Relaxed point defects in ZnMoN2 (P63/mmc)

Each is one defect in a periodic cell, named by the atoms that it adds and removes. Nearby atoms may have rearranged, and its site needn't be the most stable one. Unless it was free, the lattice is the bulk crystal's, which may come from another functional.

Zn in place of one N atom (Mo24N47Zn25, charge -1), loosely relaxed in r2SCAN:
96
Lattice="8.713 5.0305 0 0 10.0609 0 0 0 10.8089" pbc="T T T"
Zn 1.762 2.729 0.004
Zn 3.004 5.115 0.03
Zn 5.881 5.083 0.005
Zn 1.455 7.432 0.029
Zn 4.241 7.612 0.03
Zn 8.702 9.972 0.005
Zn 2.796 10.126 0.008
Zn 5.695 10.125 0.031
Zn 7.236 12.446 0.03
Zn 4.456 12.63 0.029
Zn 8.687 14.715 0.005
Zn 0.009 1.671 0.966
N 4.347 4.191 1.426
N 1.505 4.285 1.42
N 5.709 6.707 1.417
N 1.503 9.132 1.42
N 4.363 9.219 1.43
N 7.212 9.31 1.417
N 3.008 11.738 1.419
N 8.709 11.746 1.426
N 7.207 14.162 1.421
N 2.905 6.71 1.451
N 5.807 11.736 1.451
Mo 1.515 2.548 2.668
Mo 0.002 5.045 2.704
Mo 2.909 5.047 2.742
Mo 5.797 5.023 2.704
Mo 1.463 7.533 2.741
Mo 4.347 7.543 2.742
Mo 7.2 7.582 2.667
Mo 0.002 9.99 2.669
Mo 2.918 10.052 2.707
Mo 5.807 10.071 2.742
Mo 4.372 12.573 2.741
Mo 7.25 12.565 2.743
N 0.001 1.676 3.909
N 1.442 4.21 4.016
N 4.361 4.193 4.022
N 7.239 4.191 4.016
N 0.001 6.703 4.023
N 2.906 6.708 4.045
N 5.798 6.687 4.012
N 1.475 9.22 4.014
N 4.354 9.224 4.025
N 7.273 9.243 4.012
N 2.917 11.718 4.014
N 5.808 11.736 4.044
Zn 1.427 2.502 5.355
Zn 0.003 5.036 5.395
Zn 2.889 5.02 5.414
Zn 5.805 5.024 5.396
Zn 8.712 5.057 5.355
Zn 4.373 7.535 5.414
Zn 7.283 7.534 5.353
Zn 1.454 7.564 5.414
Zn 2.91 10.056 5.397
Zn 5.824 10.051 5.414
Zn 4.339 12.564 5.414
Zn 7.261 12.593 5.415
N 1.45 0.839 6.799
N 0.002 3.35 6.796
N 2.907 3.353 6.81
N 1.455 5.87 6.823
N 4.356 5.869 6.82
N 7.265 5.87 6.795
N 0.001 8.381 6.809
N 2.906 8.381 6.822
N 5.808 8.385 6.807
N 4.359 10.899 6.822
N 7.26 10.899 6.82
N 5.808 13.412 6.822
Mo 0 0.005 8.091
Mo 1.448 2.51 8.092
Mo 0.001 5.029 8.103
Mo 2.907 5.033 8.107
Mo 5.812 5.031 8.103
Mo 1.456 7.542 8.107
Mo 4.353 7.545 8.106
Mo 7.266 7.542 8.088
Mo 2.902 10.062 8.105
Mo 5.807 10.065 8.106
Mo 4.361 12.574 8.107
Mo 7.259 12.573 8.107
N 1.449 0.839 9.379
N 0.001 3.35 9.378
N 2.927 3.362 9.371
N 1.458 5.859 9.404
N 4.364 5.875 9.4
N 7.264 5.87 9.378
N 0.003 8.36 9.37
N 2.898 8.384 9.401
N 5.792 8.395 9.368
N 4.353 10.904 9.402
N 7.259 10.89 9.4
N 5.82 13.415 9.404
Zn 6.946 7.724 10.808

Zn in place of one N atom (Mo24N47Zn25, charge -3), loosely relaxed in r2SCAN:
96
Lattice="8.713 5.0305 0 0 10.0609 0 0 0 10.8089" pbc="T T T"
Zn 4.432 2.564 0.031
Zn 2.99 5.096 0.03
Zn 1.447 7.456 0.031
Zn 4.266 7.617 0.035
Zn 5.705 10.099 0.035
Zn 2.754 10.151 0
Zn 7.246 12.463 0.03
Zn 0.016 1.666 1.06
N 4.35 4.188 1.422
N 1.495 4.259 1.43
N -0.001 6.713 1.422
N 2.908 6.707 1.434
N 5.734 6.708 1.434
N 1.492 9.151 1.435
N 4.363 9.218 1.432
N 7.223 9.288 1.434
N 2.986 11.738 1.434
N 5.811 11.734 1.435
N 7.224 14.182 1.432
Mo 1.513 2.544 2.727
Mo 0.005 5.043 2.708
Mo 2.912 5.045 2.737
Mo 5.799 5.021 2.708
Mo 1.466 7.529 2.738
Mo 4.348 7.538 2.741
Mo 7.208 7.576 2.722
Mo 0.005 9.99 2.728
Mo 2.921 10.051 2.713
Mo 5.81 10.072 2.741
Mo 4.377 12.571 2.737
Mo 7.254 12.563 2.738
N 0 1.675 3.961
N 1.449 4.23 4.033
N 4.359 4.189 4.021
N 7.224 4.176 4.034
N 0.003 6.705 4.022
N 2.909 6.704 4.038
N 5.781 6.681 4.034
N 1.492 9.202 4.038
N 4.361 9.219 4.025
N 7.269 9.26 4.034
N 2.94 11.712 4.037
N 5.813 11.736 4.038
Zn 0.002 0.027 5.364
Zn 1.428 2.499 5.363
Zn 0 5.044 5.387
Zn 2.885 5.024 5.411
Zn 5.796 5.025 5.388
Zn 4.37 7.536 5.415
Zn 7.278 7.537 5.364
Zn 1.456 7.565 5.412
Zn 2.922 10.051 5.391
Zn 5.823 10.055 5.415
Zn 4.341 12.564 5.411
Zn 7.258 12.596 5.412
N 0 3.36 6.758
N 2.909 3.358 6.805
N 1.46 5.888 6.814
N 4.341 5.869 6.815
N 7.255 5.866 6.759
N 2.916 8.373 6.814
N 5.804 8.388 6.812
N 1.455 10.897 6.76
N 4.372 10.896 6.813
N 7.253 10.914 6.814
N 5.795 13.4 6.814
N 8.712 13.409 6.806
Mo 1.442 2.51 8.068
Mo 0.004 5.04 8.073
Mo 2.896 5.034 8.108
Mo 5.802 5.024 8.074
Mo 8.71 5.042 8.069
Mo 4.357 7.541 8.114
Mo 7.269 7.539 8.069
Mo 1.459 7.554 8.109
Mo 2.905 10.061 8.078
Mo 5.812 10.065 8.113
Mo 4.352 12.566 8.109
Mo 7.252 12.582 8.109
N 0.001 3.381 9.306
N 7.239 5.855 9.309
N 1.466 10.891 9.307
N 2.905 3.353 9.382
N 5.807 3.355 9.408
N 1.451 5.87 9.408
N 4.362 5.868 9.405
N 0.001 8.384 9.382
N 2.904 8.39 9.413
N 5.812 8.384 9.389
N 4.351 10.897 9.413
N 7.265 10.895 9.404
Zn 1.68 2.686 10.799
Zn 5.91 5.106 10.808
Zn 7.035 7.673 10.796
Zn 8.698 9.932 10.807
Zn 8.681 14.802 10.804

Zn in place of one N atom (Mo24N47Zn25, charge +2, atomic moments summing to 0.9 μB), loosely relaxed in r2SCAN:
96
Lattice="8.713 5.0305 0 0 10.0609 0 0 0 10.8089" pbc="T T T"
Zn 0.005 0.082 0.02
Zn 5.626 4.802 0.003
Zn 2.795 4.865 0.005
Zn 4.127 7.343 0.007
Zn 1.426 7.673 0.021
Zn 3.09 9.829 0.006
Zn 5.918 9.899 0.006
Zn 4.585 12.372 0.004
Zn 7.29 12.71 0.025
Zn 8.703 8.09 0.531
N 4.338 4.229 1.439
N 1.435 4.252 1.431
N 7.264 4.26 1.41
N 1.468 9.282 1.405
N 4.377 9.255 1.443
N 7.268 9.303 1.439
N 2.931 1.714 1.49
N 2.885 6.745 1.454
N 0.001 6.772 1.457
N 5.778 6.758 1.495
N 5.828 11.785 1.452
Mo 0.017 0.017 2.729
Mo 1.454 2.577 2.711
Mo 4.363 2.571 2.731
Mo 0.001 5.084 2.746
Mo 2.905 5.082 2.726
Mo 5.816 5.086 2.721
Mo 1.461 7.595 2.731
Mo 4.349 7.597 2.739
Mo 7.257 7.627 2.716
Mo 2.905 10.106 2.723
Mo 5.809 10.122 2.726
Mo 7.259 12.634 2.732
N 0.003 1.72 3.974
N 2.898 1.723 4.02
N 1.454 4.226 4.025
N 4.358 4.242 4.005
N 7.252 4.241 4.014
N 2.901 6.743 4.023
N 5.813 6.747 4.027
N 0.001 6.756 4.019
N 1.464 9.267 4.016
N 4.356 9.272 4.014
N 7.259 9.265 4.026
N 5.809 11.79 4.021
Zn 1.443 2.523 5.401
Zn 4.351 2.535 5.413
Zn 2.904 5.048 5.419
Zn 0.005 5.057 5.429
Zn 5.802 5.052 5.408
Zn 8.712 5.059 5.396
Zn 7.277 7.545 5.403
Zn 1.458 7.574 5.417
Zn 4.37 7.566 5.415
Zn 2.92 10.084 5.41
Zn 5.817 10.075 5.419
Zn 7.259 12.603 5.417
N 2.907 3.354 6.814
N 1.452 5.858 6.828
N 4.354 5.859 6.821
N 7.264 5.852 6.802
N 2.902 8.368 6.816
N 5.805 8.383 6.813
N 8.711 8.381 6.808
N 1.446 10.882 6.8
N 4.357 10.889 6.819
N 7.256 10.889 6.827
N 5.807 13.402 6.819
N 8.71 13.39 6.822
Mo 1.442 2.506 8.085
Mo 2.905 5.023 8.113
Mo 5.809 5.014 8.095
Mo 1.45 7.529 8.11
Mo 4.359 7.532 8.099
Mo 7.267 7.536 8.086
Mo 2.898 10.043 8.094
Mo 8.71 10.046 8.113
Mo 5.804 10.052 8.112
Mo 4.35 12.563 8.099
Mo 7.259 12.557 8.111
Mo 8.711 15.065 8.092
N -0.001 3.331 9.374
N 2.917 3.338 9.382
N 4.372 5.85 9.404
N 7.273 5.828 9.362
N 1.464 5.866 9.407
N 2.908 8.36 9.386
N 5.797 8.37 9.38
N 1.437 10.858 9.359
N 4.338 10.88 9.403
N 7.248 10.894 9.406
N 5.807 13.391 9.389
N 8.712 13.406 9.409
Zn 2.022 2.109 10.678
Zn 6.684 7.143 10.681
Zn 8.711 10.481 10.77

Zn in place of one N atom (Mo24N47Zn25, charge -2, atomic moments summing to 0.9 μB), loosely relaxed in r2SCAN:
96
Lattice="8.713 5.0305 0 0 10.0609 0 0 0 10.8089" pbc="T T T"
Zn 4.447 2.569 0.03
Zn 1.725 2.705 -0.001
Zn 3.002 5.105 0.03
Zn 5.9 5.095 0.002
Zn 1.45 7.438 0.03
Zn 4.25 7.615 0.032
Zn 8.701 9.949 0.002
Zn 2.778 10.136 0.005
Zn 5.697 10.116 0.032
Zn 7.244 12.454 0.03
Zn 8.688 14.76 -0.001
Zn 0.011 1.671 1.015
N 4.349 4.19 1.424
N 1.498 4.272 1.425
N 2.905 6.708 1.442
N 5.722 6.708 1.425
N 1.497 9.144 1.426
N 4.363 9.218 1.431
N 7.217 9.298 1.425
N 2.996 11.738 1.426
N 5.808 11.736 1.442
N 8.711 11.745 1.425
N 7.216 14.174 1.425
Mo 1.515 2.548 2.7
Mo 0.001 5.044 2.707
Mo 2.911 5.044 2.739
Mo 5.798 5.023 2.706
Mo 1.463 7.534 2.739
Mo 4.345 7.54 2.741
Mo 7.208 7.577 2.696
Mo 0.004 9.992 2.7
Mo 2.92 10.052 2.711
Mo 5.807 10.074 2.741
Mo 4.373 12.573 2.739
Mo 7.252 12.564 2.74
N 0.002 1.676 3.937
N 1.445 4.221 4.026
N 4.361 4.192 4.022
N 7.232 4.184 4.025
N 0.002 6.704 4.022
N 2.906 6.706 4.041
N 5.789 6.685 4.023
N 1.483 9.212 4.027
N 4.357 9.222 4.025
N 7.269 9.251 4.023
N 2.928 11.715 4.028
N 5.81 11.737 4.041
Zn 0.001 0.025 5.361
Zn 1.43 2.502 5.361
Zn 0.001 5.04 5.392
Zn 2.89 5.021 5.412
Zn 5.802 5.024 5.392
Zn 4.371 7.536 5.414
Zn 7.279 7.535 5.359
Zn 1.455 7.563 5.413
Zn 2.915 10.054 5.395
Zn 5.822 10.053 5.414
Zn 4.341 12.564 5.413
Zn 7.261 12.592 5.413
N 1.453 0.838 6.782
N 0.001 3.354 6.778
N 2.908 3.355 6.808
N 1.458 5.878 6.817
N 4.347 5.869 6.816
N 7.261 5.868 6.778
N 0 8.379 6.807
N 2.909 8.375 6.818
N 5.804 8.387 6.809
N 4.366 10.899 6.818
N 7.255 10.907 6.816
N 5.803 13.405 6.817
Mo -0.001 0.007 8.08
Mo 1.445 2.512 8.081
Mo 0 5.037 8.086
Mo 2.902 5.034 8.108
Mo 5.804 5.027 8.086
Mo 1.456 7.546 8.108
Mo 4.354 7.543 8.11
Mo 7.265 7.543 8.079
Mo 2.906 10.058 8.09
Mo 5.81 10.064 8.11
Mo 4.358 12.572 8.108
Mo 7.257 12.575 8.108
N 0.001 3.369 9.339
N 7.248 5.861 9.339
N 1.461 10.894 9.341
N 2.916 3.358 9.377
N 1.454 5.863 9.406
N 4.363 5.871 9.403
N 0.002 8.372 9.377
N 2.9 8.386 9.407
N 5.8 8.389 9.379
N 4.352 10.901 9.407
N 7.261 10.892 9.403
N 5.815 13.415 9.406
Zn 6.988 7.701 10.802

Zn in place of one Mo atom (Mo23N48Zn25, charge -1, atomic moments summing to 2.7 μB), loosely relaxed in r2SCAN:
96
Lattice="8.713 5.0305 0 0 10.0609 0 0 0 10.8089" pbc="T T T"
Zn 1.422 2.498 -0.001
Zn 4.343 2.511 0.001
Zn 5.843 5.016 0
Zn 4.372 7.538 0.002
Zn 7.292 7.529 0
Zn 8.711 10.078 0
Zn 0.004 0.002 0.127
N 0.003 1.741 1.37
N 2.884 1.667 1.418
N 1.451 4.216 1.408
N 4.336 4.188 1.411
N 2.922 6.694 1.407
N 5.825 6.697 1.415
N 1.512 9.189 1.362
N 4.378 9.214 1.406
N 7.255 9.243 1.41
N 5.789 11.727 1.409
N 8.71 11.761 1.417
N 7.208 14.221 1.371
Mo 4.334 2.507 2.7
Mo 1.441 2.558 2.7
Mo 2.901 5.031 2.7
Mo 5.785 5.003 2.7
Mo 1.497 7.536 2.699
Mo 4.373 7.536 2.7
Mo 7.272 7.58 2.7
Mo 2.936 10.026 2.699
Zn 0.006 10.059 2.703
Mo 5.807 10.063 2.7
Mo 8.709 10.085 2.699
Mo 7.22 12.567 2.7
N 0.003 1.74 4.032
N 2.884 1.666 3.981
N 1.452 4.216 3.992
N 4.338 4.187 3.988
N 2.922 6.693 3.992
N 5.826 6.696 3.983
N 1.511 9.189 4.035
N 4.379 9.213 3.993
N 7.256 9.241 3.987
N 5.789 11.725 3.991
N 8.711 11.761 3.982
N 7.207 14.219 4.031
Zn 0.001 10.057 5.278
Zn 1.419 2.494 5.401
Zn 4.34 2.507 5.398
Zn 2.901 5.026 5.405
Zn 5.839 5.012 5.4
Zn 4.366 7.537 5.398
Zn 7.29 7.523 5.4
Zn 1.451 7.579 5.401
Zn 2.872 10.042 5.402
Zn 5.806 10.06 5.404
Zn 8.709 10.075 5.397
Zn 7.259 12.611 5.401
N 0.001 3.365 6.819
N 2.901 3.351 6.807
N 1.454 5.873 6.806
N 4.361 5.866 6.807
N 7.266 5.867 6.817
N 0.002 8.388 6.818
N 2.919 8.376 6.818
N 5.814 8.382 6.807
N 1.451 10.896 6.819
N 4.355 10.896 6.807
N 7.262 10.904 6.806
N 5.799 13.408 6.819
Mo -0.001 0.001 8.105
Mo 1.448 2.516 8.104
Mo 4.353 2.514 8.104
Mo 0 5.035 8.103
Mo 2.906 5.03 8.104
Mo 5.809 5.028 8.104
Mo 1.458 7.547 8.103
Mo 4.365 7.542 8.104
Mo 7.263 7.548 8.104
Mo 2.907 10.055 8.104
Mo 5.811 10.06 8.104
Mo 7.259 12.579 8.104
N 0.002 3.367 9.391
N 2.901 3.351 9.401
N 1.455 5.872 9.4
N 4.361 5.865 9.402
N 7.266 5.867 9.392
N 0.004 8.388 9.391
N 2.919 8.376 9.388
N 5.815 8.383 9.402
N 1.452 10.896 9.391
N 4.356 10.896 9.4
N 7.263 10.904 9.401
N 5.8 13.408 9.392
Zn 2.904 5.032 10.803
Zn 1.453 7.583 10.807
Zn 2.875 10.043 10.807
Zn 5.808 10.065 10.803
Zn 7.264 12.615 10.808

Mo in place of one N atom (Mo25N47Zn24, charge +1, atomic moments summing to 1.9 μB), loosely relaxed in r2SCAN:
96
Lattice="8.713 5.0305 0 0 10.0609 0 0 0 10.8089" pbc="T T T"
Zn 3.997 2.358 0.017
Zn 2.581 4.797 0.015
Zn 1.801 7.466 0.008
Zn 4.607 7.503 0.001
Zn 5.911 10.395 0.006
Zn 0.935 2.215 0.117
Mo 7.269 5.871 0.537
N 1.346 4.147 1.426
N 2.814 11.663 1.426
N 4.28 4.148 1.49
N 2.874 6.645 1.469
N 5.734 6.693 1.529
N 1.466 9.109 1.52
N 4.339 9.175 1.46
N 7.173 9.278 1.52
N 5.742 11.741 1.462
N 8.665 11.741 1.462
N 7.216 14.196 1.531
Mo 1.382 2.469 2.683
Mo 4.283 2.48 2.731
Mo 2.836 4.981 2.733
Mo 2.862 10.017 2.739
Mo 8.658 10.037 2.736
Mo 8.674 14.992 2.749
Mo 5.735 4.986 2.793
Mo 1.418 7.482 2.762
Mo 4.292 7.516 2.758
Mo 7.153 7.551 2.752
Mo 5.742 10.054 2.759
Mo 7.203 12.53 2.752
N 2.836 1.65 4
N 1.394 4.138 4.002
N 4.281 4.146 4.035
N 2.867 6.655 4.04
N 8.661 6.673 3.958
N 4.312 9.203 4.036
N 5.748 11.727 4.034
N 8.673 11.703 4.031
N 5.761 6.687 4.075
N 1.45 9.187 4.055
N 7.231 9.234 4.053
N 7.224 14.217 4.072
Zn 0.036 0.029 5.394
Zn 1.474 2.524 5.394
Zn 4.385 2.536 5.418
Zn 0.037 5.045 5.407
Zn 2.939 5.043 5.42
Zn 5.852 5.052 5.438
Zn 1.502 7.571 5.429
Zn 4.404 7.573 5.43
Zn 7.305 7.563 5.395
Zn 2.936 10.079 5.409
Zn 5.854 10.089 5.426
Zn 7.308 12.598 5.426
N 1.532 0.891 6.786
N 0.083 3.403 6.785
N 2.978 3.402 6.82
N 5.875 3.392 6.815
N 1.522 5.911 6.816
N 4.418 5.917 6.818
N 7.333 5.916 6.779
N 0.07 8.41 6.811
N 2.971 8.419 6.821
N 5.862 8.437 6.814
N 4.427 10.947 6.813
N 7.32 10.946 6.819
Mo 0.076 0.055 8.06
Mo 1.536 2.566 8.101
Mo 4.438 2.565 8.1
Mo 0.072 5.081 8.078
Mo 2.985 5.086 8.102
Mo 5.898 5.088 8.091
Mo 1.52 7.591 8.106
Mo 4.427 7.594 8.106
Mo 7.344 7.594 8.06
Mo 2.981 10.109 8.08
Mo 5.877 10.104 8.104
Mo 7.334 12.625 8.103
N 0.095 3.43 9.326
N 7.377 5.942 9.306
N 1.56 10.944 9.328
N 2.985 3.402 9.385
N 1.518 5.909 9.396
N 4.411 5.938 9.371
N 0.078 8.426 9.384
N 2.976 8.432 9.397
N 5.884 8.438 9.386
N 4.423 10.94 9.394
N 7.334 10.944 9.396
N 5.89 13.434 9.369
Zn 5.137 4.65 10.668
Zn 7.404 8.281 10.717
Zn 0.707 9.813 10.724
Zn 0.053 5.381 10.802
Zn 3.233 9.941 10.807
Zn 7.339 12.818 10.806

Mo in place of one N atom (Mo25N47Zn24, charge +3), loosely relaxed in r2SCAN:
96
Lattice="8.713 5.0305 0 0 10.0609 0 0 0 10.8089" pbc="T T T"
Zn 0.001 0.344 0.045
Zn 1.353 7.794 0.02
Zn 7.318 12.794 0.018
Mo 8.643 8.027 0.719
N 1.353 4.309 1.42
N 7.235 4.314 1.397
N 1.482 9.339 1.393
N 7.295 9.359 1.448
N 3.013 1.755 1.492
N 4.311 4.28 1.461
N 2.866 6.796 1.484
N 5.771 6.815 1.528
N 4.394 9.304 1.451
N 5.847 11.838 1.478
N 8.708 11.858 1.462
Mo 0.004 0.141 2.642
Mo 1.527 2.639 2.727
Mo 2.899 5.14 2.729
Mo 5.804 5.129 2.721
Mo 1.445 7.664 2.727
Mo 4.335 7.659 2.741
Mo 2.921 10.156 2.718
Mo 5.817 10.171 2.747
Mo 7.266 12.703 2.729
Mo 4.383 2.625 2.751
Mo 0.001 5.169 2.788
Mo 7.177 7.685 2.796
N 2.924 1.736 4.035
N 0.006 1.792 3.95
N 1.452 4.284 4.028
N 4.347 4.293 4.01
N 7.282 4.322 3.976
N 0.003 6.831 4.027
N 2.883 6.799 4.019
N 1.434 9.347 3.969
N 4.356 9.314 4.022
N 5.828 11.843 4.033
N 5.779 6.759 4.051
N 7.266 9.331 4.071
Zn 0.009 0.05 5.363
Zn 1.459 2.522 5.406
Zn 4.364 2.525 5.421
Zn 2.909 5.045 5.422
Zn 5.814 5.054 5.404
Zn 7.273 7.549 5.438
Zn 1.453 7.578 5.413
Zn 4.362 7.562 5.414
Zn 2.907 10.089 5.399
Zn 5.815 10.072 5.43
Zn 7.273 12.599 5.42
Zn 0.008 5.04 5.465
N 0.008 3.31 6.843
N 2.908 3.314 6.811
N 1.449 5.804 6.84
N 4.359 5.818 6.818
N 7.276 5.822 6.794
N 0.006 8.321 6.812
N 2.905 8.325 6.798
N 5.823 8.341 6.816
N 1.453 10.85 6.786
N 4.378 10.853 6.811
N 5.82 13.363 6.809
N 7.284 10.842 6.851
Mo 1.457 2.455 8.091
Mo 2.914 4.972 8.107
Mo 5.819 4.964 8.078
Mo 1.455 7.477 8.101
Mo 4.367 7.493 8.083
Mo 7.278 7.489 8.105
Mo 0.011 9.989 8.082
Mo 2.915 9.993 8.069
Mo 5.818 10.008 8.104
Mo 4.361 12.522 8.092
Mo 7.272 12.51 8.108
Mo 0.009 4.957 8.156
N 7.269 5.759 9.339
N 1.478 10.79 9.328
N 2.934 3.296 9.379
N 1.489 5.827 9.407
N 4.386 5.804 9.403
N 0.007 8.334 9.382
N 2.91 8.318 9.366
N 5.784 8.339 9.365
N 4.349 10.828 9.383
N 7.241 10.855 9.414
N 5.814 13.343 9.376
N 0.017 3.2 9.464
Zn 6.464 6.985 10.601
Zn 2.098 2.012 10.661
Zn 5.572 4.679 10.805
Zn 2.778 4.782 10.802
Zn 0.013 5.547 10.754
Zn 3.988 7.243 10.773
Zn 3.11 9.767 10.796
Zn 5.916 9.825 10.805
Zn 4.626 12.245 10.802

Mo in place of one N atom (Mo25N47Zn24, charge -1), loosely relaxed in r2SCAN:
96
Lattice="8.713 5.0305 0 0 10.0609 0 0 0 10.8089" pbc="T T T"
Zn 2.783 4.776 -0.001
Zn 4.154 7.269 0.006
Zn 1.391 7.739 0.022
Zn 4.57 12.291 0.006
Zn 7.331 12.775 0.024
Zn 0.01 0.459 0.056
Mo 0.002 2.922 0.904
N 7.228 4.308 1.387
N 1.482 9.341 1.389
N 8.711 11.841 1.427
N 3.042 1.759 1.514
N 4.32 4.278 1.452
N 1.452 4.355 1.489
N 2.874 6.818 1.462
N 5.677 6.793 1.514
N 4.392 9.307 1.452
N 7.255 9.384 1.484
N 5.841 11.848 1.469
Mo 0.001 0.164 2.631
Mo 5.787 5.128 2.721
Mo 2.898 5.157 2.741
Mo 1.442 7.675 2.719
Mo 2.931 10.156 2.725
Mo 5.812 10.191 2.743
Mo 7.274 12.705 2.723
Mo 4.399 2.621 2.765
Mo 1.574 2.663 2.78
Mo 4.316 7.653 2.761
Mo 7.151 7.697 2.775
Mo 8.711 10.214 2.772
N 0 1.793 3.97
N 4.361 4.295 4.037
N 7.279 4.317 3.974
N 0.002 6.845 4.028
N 2.871 6.821 4.035
N 1.434 9.347 3.973
N 4.352 9.319 4.04
N 5.844 11.853 4.042
N 2.96 1.715 4.078
N 1.459 4.316 4.068
N 5.756 6.75 4.07
N 7.253 9.348 4.064
Zn 0 0.062 5.336
Zn 1.445 2.524 5.4
Zn 4.361 2.541 5.418
Zn 0 5.045 5.438
Zn 2.904 5.057 5.421
Zn 5.81 5.06 5.392
Zn 1.443 7.582 5.411
Zn 4.35 7.577 5.416
Zn 7.265 7.555 5.397
Zn 2.899 10.086 5.392
Zn 5.81 10.092 5.421
Zn 7.271 12.619 5.413
N 2.911 3.308 6.8
N 1.454 5.813 6.827
N 4.338 5.809 6.815
N 7.264 5.79 6.759
N 2.9 8.304 6.805
N 5.799 8.34 6.801
N 8.71 8.337 6.787
N 1.445 10.821 6.763
N 4.372 10.84 6.814
N 7.256 10.844 6.828
N 5.809 13.338 6.805
N 8.712 13.33 6.815
Mo 1.438 2.445 8.057
Mo 5.803 4.949 8.058
Mo 2.897 4.961 8.11
Mo 1.447 7.468 8.111
Mo 4.363 7.472 8.094
Mo 7.266 7.474 8.056
Mo 2.907 9.979 8.057
Mo 5.809 9.991 8.11
Mo 8.711 9.98 8.103
Mo 4.348 12.504 8.092
Mo 7.263 12.498 8.111
Mo 8.71 15.002 8.073
N 7.232 5.76 9.278
N 8.711 8.292 9.35
N 1.481 10.79 9.283
N 2.913 3.272 9.367
N 1.462 5.801 9.408
N 4.372 5.787 9.393
N 0.002 8.326 9.387
N 2.915 8.31 9.384
N 5.804 8.299 9.37
N 4.341 10.817 9.394
N 7.249 10.831 9.407
N 5.798 13.339 9.383
Zn 1.994 2.043 10.687
Zn 6.734 7.063 10.689
Zn 5.632 4.764 10.804
Zn 0 5.371 10.765
Zn 3.08 9.798 10.805
Zn 5.937 9.799 10.807

Mo in place of one N atom (Mo25N47Zn24, charge -3), loosely relaxed in r2SCAN:
96
Lattice="8.713 5.0305 0 0 10.0609 0 0 0 10.8089" pbc="T T T"
Zn 0.004 4.527 0.039
Zn 6.233 5.283 0.04
Zn 2.484 10.305 0.027
Zn 4.652 2.742 0.063
Zn 2.072 2.865 0.144
Zn 3.227 5.18 0.063
Zn 1.41 7.184 0.06
Zn 4.055 7.766 0.056
Zn 6.641 7.911 0.147
Zn 0.002 9.352 0.145
Zn 5.464 10.223 0.056
Zn 7.305 12.21 0.06
Mo 0 1.68 0.266
N 4.335 4.183 1.488
N 1.5 4.307 1.476
N 0.002 6.738 1.488
N 2.909 6.709 1.483
N 5.7 6.682 1.48
N 1.537 9.129 1.469
N 4.389 9.208 1.48
N 7.234 9.337 1.48
N 3.034 11.72 1.47
N 5.814 11.74 1.481
N 7.186 14.166 1.476
Mo 1.468 2.519 2.658
Mo 5.792 5.019 2.747
Mo 0.007 5.057 2.746
Mo 7.267 7.548 2.657
Mo 0.009 10.053 2.656
Mo 2.932 10.05 2.739
Mo 2.908 5.038 2.788
Mo 1.467 7.547 2.783
Mo 4.361 7.537 2.782
Mo 5.822 10.069 2.782
Mo 4.369 12.571 2.784
Mo 7.259 12.579 2.786
N 0.007 1.677 3.896
N 1.438 4.2 4.037
N 7.252 4.208 4.037
N 5.817 6.689 4.035
N 1.475 9.237 4.032
N 7.284 9.232 4.034
N 2.907 11.716 4.032
N 4.359 4.189 4.067
N 0.007 6.714 4.066
N 2.912 6.708 4.079
N 4.365 9.221 4.057
N 5.817 11.738 4.078
Zn 0.001 0.026 5.328
Zn 1.432 2.508 5.327
Zn 7.273 7.542 5.328
Zn 4.337 2.512 5.431
Zn 2.883 5.027 5.436
Zn 5.802 5.035 5.418
Zn 4.364 7.542 5.433
Zn 1.446 7.567 5.432
Zn 2.909 10.061 5.408
Zn 5.817 10.057 5.431
Zn 8.706 10.07 5.417
Zn 7.254 12.601 5.435
N 7.244 5.861 6.742
N 8.705 8.394 6.738
N 1.452 10.892 6.733
N 2.928 3.368 6.786
N 1.449 5.864 6.824
N 4.352 5.871 6.823
N 2.893 8.377 6.815
N 5.773 8.398 6.785
N 4.352 10.902 6.813
N 7.252 10.894 6.822
N 5.808 13.41 6.822
N 8.708 13.379 6.792
Mo 1.453 2.517 8.014
Mo 7.246 7.548 8.019
Mo 8.706 15.08 8.018
Mo 2.906 5.035 8.103
Mo 5.811 5.032 8.103
Mo 1.449 7.53 8.103
Mo 4.336 7.548 8.103
Mo 8.705 10.046 8.103
Mo 2.885 10.064 8.091
Mo 5.791 10.064 8.101
Mo 4.362 12.576 8.099
Mo 7.252 12.561 8.104
N 1.397 0.865 9.26
N 2.916 3.356 9.317
N 7.309 5.899 9.27
N 8.707 8.316 9.265
N 5.785 8.39 9.321
N 8.709 13.392 9.325
N 1.453 5.833 9.403
N 4.375 5.883 9.4
N 2.869 8.394 9.395
N 4.324 10.915 9.391
N 7.25 10.864 9.399
N 5.832 13.42 9.398
